Relaxed point defects in AgInLiTlS4 (I-4)

Each is one defect in a periodic cell, named by the atoms that it adds and removes. Nearby atoms may have rearranged, and its site needn't be the most stable one. Unless it was free, the lattice is the bulk crystal's, which may come from another functional.

One Ag vacancy (Ag7In8Li8S32Tl8), relaxed in r2SCAN+rVV10:
63
Lattice="-11.5523 0 0 0 -11.5523 0 17.3285 17.3285 11.4105" pbc="T T T"
In -8.721 -8.699 0.026
Ag -5.776 -5.776 0
In -2.831 -2.853 0.026
Ag -5.776 0 0.027
S -1.325 -1.419 1.313
S 1.325 1.419 1.313
S -7.207 -7.316 1.428
S -1.409 -7.305 1.43
S -4.345 -4.237 1.428
S 1.409 -4.247 1.43
S -7.2 -1.53 1.459
S -4.352 1.53 1.459
Tl -2.881 -5.779 2.834
Tl 2.881 -5.774 2.834
Li -0.035 -2.833 2.801
Tl -2.824 -0.053 2.782
Tl 2.824 0.053 2.782
Li 0.035 2.833 2.801
Li -5.768 -2.885 2.859
Li -5.784 2.885 2.859
S -1.356 -4.295 4.256
S 4.41 -4.31 4.264
S -4.395 -1.456 4.254
S 1.371 -1.47 4.258
S -1.371 1.47 4.258
S 4.395 1.456 4.254
S -4.41 4.31 4.264
S 1.356 4.295 4.256
Ag 2.888 -2.882 5.707
Ag 8.658 -2.888 5.704
In 0 0 5.692
In 5.776 0 5.705
Ag 2.894 2.888 5.704
Ag 8.664 2.882 5.707
In 0 5.776 5.705
In 5.776 5.776 5.719
S 1.467 1.366 7.147
S 10.086 10.186 7.147
S 7.233 1.381 7.156
S 4.306 4.405 7.153
S 10.071 4.42 7.155
S 1.481 7.132 7.155
S 7.247 7.147 7.153
S 4.32 10.171 7.156
Tl 11.555 2.895 8.576
Tl 5.83 2.952 8.628
Li 8.609 5.742 8.61
Li 2.943 5.811 8.61
Tl 5.723 8.6 8.628
Tl 11.55 8.657 8.576
Li 2.891 11.545 8.551
Li 8.661 11.56 8.551
S 13.082 4.367 9.981
S 10.023 7.185 9.981
S 7.306 10.128 9.952
S 13.092 10.121 9.982
S 4.247 12.976 9.952
S 10.013 12.983 9.982
S 7.196 4.451 10.098
S 4.357 7.101 10.098
In 14.475 8.608 11.385
Ag 5.776 11.552 11.384
In 8.629 14.497 11.385
